Relaxed structures: Fd-3m Co3O4(100) on Pm-3m BaSnO3(100)

1 cell of Co3O4(100) on 2 of BaSnO3(100), with [01-1] along [011]; the film is strained by +2.8% and +2.8% in the plane and −3.0% along its normal. The learned potential PET-MAD placed the film on the substrate, for up to three pairs of terminations. DFT then relaxed up to 6 Å on each side of the interface, with the rest of the substrate held and the rest of the film rigid, and the same atoms of each slab alone.

The interface (10 Ba, 33 Co, 74 O and 10 Sn atoms), relaxed in r2SCAN+rVV10:
127
Lattice="4.1233 4.1233 0 -4.1233 4.1233 0 0 0 56" pbc="T T F"
O 2.059 2.06 6.955
O 2.059 6.183 6.955
Ba -4.122 4.122 7.08
Ba 0.001 4.122 7.08
O 0 2.06 9.016
O -2.061 4.122 9.016
O 2.062 4.122 9.016
Sn -2.063 6.183 8.995
O 0 6.183 9.016
Sn 2.061 6.183 8.995
O -2.063 2.062 11.065
O 2.061 2.062 11.065
Ba -0.003 4.12 11.094
Ba 4.121 4.12 11.094
Sn -2.062 2.062 13.128
O 0 2.062 13.128
Sn 2.062 2.062 13.128
O -2.062 4.123 13.128
O 2.062 4.123 13.128
O 0 6.185 13.128
Ba 0 0 15.19
O -2.062 2.062 15.19
O 2.062 2.062 15.19
Ba 0 4.123 15.19
Sn -2.062 2.062 17.252
O 0 2.062 17.252
Sn 2.062 2.062 17.252
O -2.062 4.123 17.252
O 2.062 4.123 17.252
O 0 6.185 17.252
Ba 0 0 19.313
O -2.062 2.062 19.313
O 2.062 2.062 19.313
Ba 0 4.123 19.313
O -0.002 2.063 21.326
Sn -2.056 2.057 21.378
Sn 2.05 2.058 21.367
O -2.067 4.12 21.368
O 2.062 4.119 21.354
O -0.004 6.178 21.444
O -1.95 2.039 23.441
O 1.933 2.068 23.429
Ba -0.002 4.114 23.446
Ba 4.114 4.117 23.447
O -2.06 4.105 25.32
O 2.054 4.118 25.372
Sn -1.99 6.161 25.45
O -0.01 6.202 25.436
Sn 1.966 6.175 25.493
O -0.017 2.036 25.773
Co 0.015 2.083 27.545
O 1.815 2.084 27.491
O -1.757 2.056 27.578
Co -1.139 7.099 28.587
Co -2.018 2.11 29.426
O -0.079 2.227 29.42
O -1.817 3.982 29.506
Co 0.01 4.142 29.503
O 1.97 4.305 29.501
O 0.183 6.079 29.494
Co -2.998 5.146 30.384
O 1.972 6.083 31.332
Co 2.113 4.163 31.391
O 0.203 4.296 31.374
Co 0.053 6.22 31.396
O -1.878 6.353 31.459
O -0.082 8.148 31.458
Co -0.999 3.12 32.378
O 2.216 4.053 33.264
O -0.058 6.327 33.264
Co -4.076 4.159 33.364
Co -2.014 6.221 33.364
O 0.154 1.991 33.465
O -2.12 4.265 33.465
Co 1.079 5.19 34.337
O -3.969 4.265 35.209
O -2.12 6.114 35.209
Co 0.048 2.097 35.309
Co -2.014 4.159 35.309
O -1.908 2.204 35.409
O -0.058 4.053 35.409
Co -0.983 7.252 36.282
O -0.058 2.204 37.154
O -1.908 4.053 37.154
Co -2.014 2.097 37.254
Co 0.048 4.159 37.254
O 2.003 4.265 37.354
O 0.154 6.114 37.354
Co -3.045 5.19 38.226
O 0.154 4.265 39.099
O 2.003 6.114 39.099
Co 2.109 4.159 39.199
Co 0.048 6.221 39.199
O -1.908 6.327 39.299
O -0.059 8.176 39.299
Co -0.983 3.128 40.171
O 2.216 4.053 41.043
O -0.058 6.327 41.043
Co -4.076 4.159 41.143
Co -2.014 6.221 41.143
O 0.154 1.991 41.243
O -2.12 4.265 41.243
Co 1.079 5.19 42.116
O -3.969 4.265 42.988
O -2.12 6.114 42.988
Co 0.048 2.097 43.088
Co -2.014 4.159 43.088
O -1.908 2.204 43.188
O -0.058 4.053 43.188
Co -0.983 7.252 44.06
O -0.058 2.204 44.933
O -1.908 4.053 44.933
Co -2.014 2.097 45.033
Co 0.048 4.159 45.033
O 2.003 4.265 45.133
O 0.154 6.114 45.133
Co -3.045 5.19 46.005
O 0.154 4.265 46.877
O 2.003 6.114 46.877
Co 2.109 4.159 46.977
Co 0.048 6.221 46.977
O -1.908 6.327 47.078
O -0.059 8.176 47.078
Co -0.983 3.128 47.95
O 2.216 4.053 48.822
Co -2.014 6.221 48.922
O -2.12 4.265 49.022

The strained slab of Fd-3m Co3O4(100) alone (33 Co and 44 O atoms), relaxed in r2SCAN+rVV10:
77
Lattice="4.1233 4.1233 0 -4.1233 4.1233 0 0 0 35.84" pbc="T T F"
O 1.681 2.237 7.082
O -1.689 2.035 7.319
Co -0.009 2.267 7.306
Co -1.299 6.922 8.323
Co -2.024 2.063 9.112
O -0.08 2.201 9.154
O -1.839 3.941 9.242
Co 0.002 4.092 9.208
O 1.957 4.246 9.211
O 0.161 6.04 9.158
Co -3.024 5.094 10.098
O 1.946 6.043 11.038
Co 2.091 4.129 11.094
O 0.18 4.274 11.079
Co 0.032 6.188 11.087
O -1.9 6.318 11.151
O -0.105 8.114 11.157
Co -1.012 3.086 12.062
O 2.199 4.022 12.958
O -0.075 6.296 12.958
Co -4.092 4.128 13.058
Co -2.03 6.19 13.058
O 0.138 1.96 13.158
O -2.136 4.234 13.158
Co 1.062 5.159 14.031
O -3.986 4.234 14.903
O -2.136 6.084 14.903
Co 0.032 2.067 15.003
Co -2.03 4.128 15.003
O -1.924 2.173 15.103
O -0.075 4.022 15.103
Co -0.999 7.221 15.975
O -0.075 2.173 16.848
O -1.924 4.022 16.848
Co -2.03 2.067 16.948
Co 0.031 4.128 16.948
O 1.987 4.234 17.048
O 0.138 6.084 17.048
Co -3.061 5.159 17.92
O 0.138 4.234 18.792
O 1.987 6.084 18.792
Co 2.093 4.128 18.892
Co 0.032 6.19 18.892
O -1.924 6.296 18.992
O -0.075 8.145 18.992
Co -0.999 3.098 19.865
O 2.199 4.022 20.737
O -0.075 6.296 20.737
Co -4.092 4.128 20.837
Co -2.03 6.19 20.837
O 0.138 1.96 20.937
O -2.136 4.234 20.937
Co 1.062 5.159 21.809
O -3.986 4.234 22.682
O -2.136 6.084 22.682
Co 0.032 2.067 22.782
Co -2.03 4.128 22.782
O -1.924 2.173 22.882
O -0.075 4.022 22.882
Co -0.999 7.221 23.754
O -0.075 2.173 24.626
O -1.924 4.022 24.626
Co -2.03 2.067 24.727
Co 0.031 4.128 24.727
O 1.987 4.234 24.827
O 0.138 6.084 24.827
Co -3.061 5.159 25.699
O 0.138 4.234 26.571
O 1.987 6.084 26.571
Co 2.093 4.128 26.671
Co 0.032 6.19 26.671
O -1.924 6.296 26.771
O -0.075 8.145 26.771
Co -0.999 3.098 27.644
O 2.199 4.022 28.516
Co -2.03 6.19 28.616
O -2.136 4.234 28.716

The interface (10 Ba, 33 Co, 74 O and 10 Sn atoms), relaxed in r2SCAN+rVV10:
127
Lattice="4.1233 4.1233 0 -4.1233 4.1233 0 0 0 56" pbc="T T F"
O -0.001 2.059 7.053
Sn 2.06 2.06 7.072
O -2.059 4.122 7.053
O 2.064 4.122 7.053
O -0.001 6.182 7.053
Sn 2.06 6.184 7.072
Ba -0.002 4.12 9.044
Ba -0.002 8.243 9.044
O -2.062 6.184 9.098
O 2.062 6.184 9.098
O 0.001 2.061 11.154
O -2.059 4.122 11.154
O 2.064 4.122 11.154
Sn -2.061 6.183 11.16
O 0.001 6.184 11.154
Sn 2.062 6.183 11.16
Ba 0 0 13.214
O -2.062 2.062 13.214
O 2.062 2.062 13.214
Ba 0 4.123 13.214
Sn -2.062 2.062 15.276
O 0 2.062 15.276
Sn 2.062 2.062 15.276
O -2.062 4.123 15.276
O 2.062 4.123 15.276
O 0 6.185 15.276
Ba 0 0 17.337
O -2.062 2.062 17.337
O 2.062 2.062 17.337
Ba 0 4.123 17.337
Sn -2.062 2.062 19.399
O 0 2.062 19.399
Sn 2.062 2.062 19.399
O -2.062 4.123 19.399
O 2.062 4.123 19.399
O 0 6.185 19.399
O 2.067 2.078 21.435
Ba -0.007 4.129 21.46
Ba 4.115 4.13 21.45
O 2.041 6.181 21.481
O 0.008 2.074 23.472
Sn 2.048 2.071 23.48
O -2.079 4.161 23.516
O -0.039 6.197 23.527
O 2.04 4.109 23.56
Sn 2.041 6.203 23.556
Ba -0.046 0.066 25.512
O -2.031 2.101 25.546
O 1.989 2.032 25.616
Ba -0.029 4.106 25.599
Co -2.039 6.201 27.418
O -0.271 6.276 27.369
O 0.335 1.984 27.541
Co 0.89 6.796 28.615
O 2.065 2.104 29.317
O 0.007 0.034 29.441
O -1.786 1.815 29.447
Co 0.138 1.986 29.358
O 0.323 3.866 29.411
Co 2.168 4.002 29.448
Co -0.867 5.027 30.311
O 0.001 1.84 31.283
Co -1.918 1.975 31.341
Co -3.984 4.045 31.332
O 2.346 4.175 31.321
O -2.055 3.912 31.395
O 0.267 6.233 31.392
Co 1.152 3.006 32.319
O -2.029 2.092 33.203
O -3.878 3.942 33.203
Co -1.922 4.048 33.303
Co 0.139 6.11 33.303
O 0.033 4.154 33.403
O -1.816 6.003 33.403
Co -0.892 0.956 34.276
O -1.816 4.154 35.148
O 0.033 6.003 35.148
Co 0.139 4.048 35.248
Co -1.922 6.11 35.248
O 0.245 2.092 35.348
O 2.095 3.942 35.348
Co -2.953 3.017 36.22
O 0.245 3.942 37.093
O -2.029 6.216 37.093
Co 0.139 1.986 37.193
Co 2.201 4.048 37.193
O -1.816 1.88 37.293
O -4.09 4.154 37.293
Co -0.892 5.079 38.165
O 0.033 1.88 39.037
O 2.307 4.154 39.037
Co -1.922 1.986 39.137
Co -3.984 4.048 39.137
O -2.029 3.942 39.237
O 0.245 6.216 39.237
Co 1.17 3.017 40.11
O -2.029 2.092 40.982
O -3.878 3.942 40.982
Co -1.922 4.048 41.082
Co 0.139 6.11 41.082
O 0.033 4.154 41.182
O -1.816 6.003 41.182
Co -0.892 0.956 42.054
O -1.816 4.154 42.927
O 0.033 6.003 42.927
Co 0.139 4.048 43.027
Co -1.922 6.11 43.027
O 0.245 2.092 43.127
O 2.095 3.942 43.127
Co -2.953 3.017 43.999
O 0.245 3.942 44.871
O -2.029 6.216 44.871
Co 0.139 1.986 44.971
Co 2.201 4.048 44.971
O -1.816 1.88 45.072
O -4.09 4.154 45.072
Co -0.892 5.079 45.944
O 0.033 1.88 46.816
O 2.307 4.154 46.816
Co -1.922 1.986 46.916
Co -3.984 4.048 46.916
O -2.029 3.942 47.016
O 0.245 6.216 47.016
Co 1.17 3.017 47.889
O -3.878 3.942 48.761
Co 0.139 6.11 48.861
O 0.033 4.154 48.961
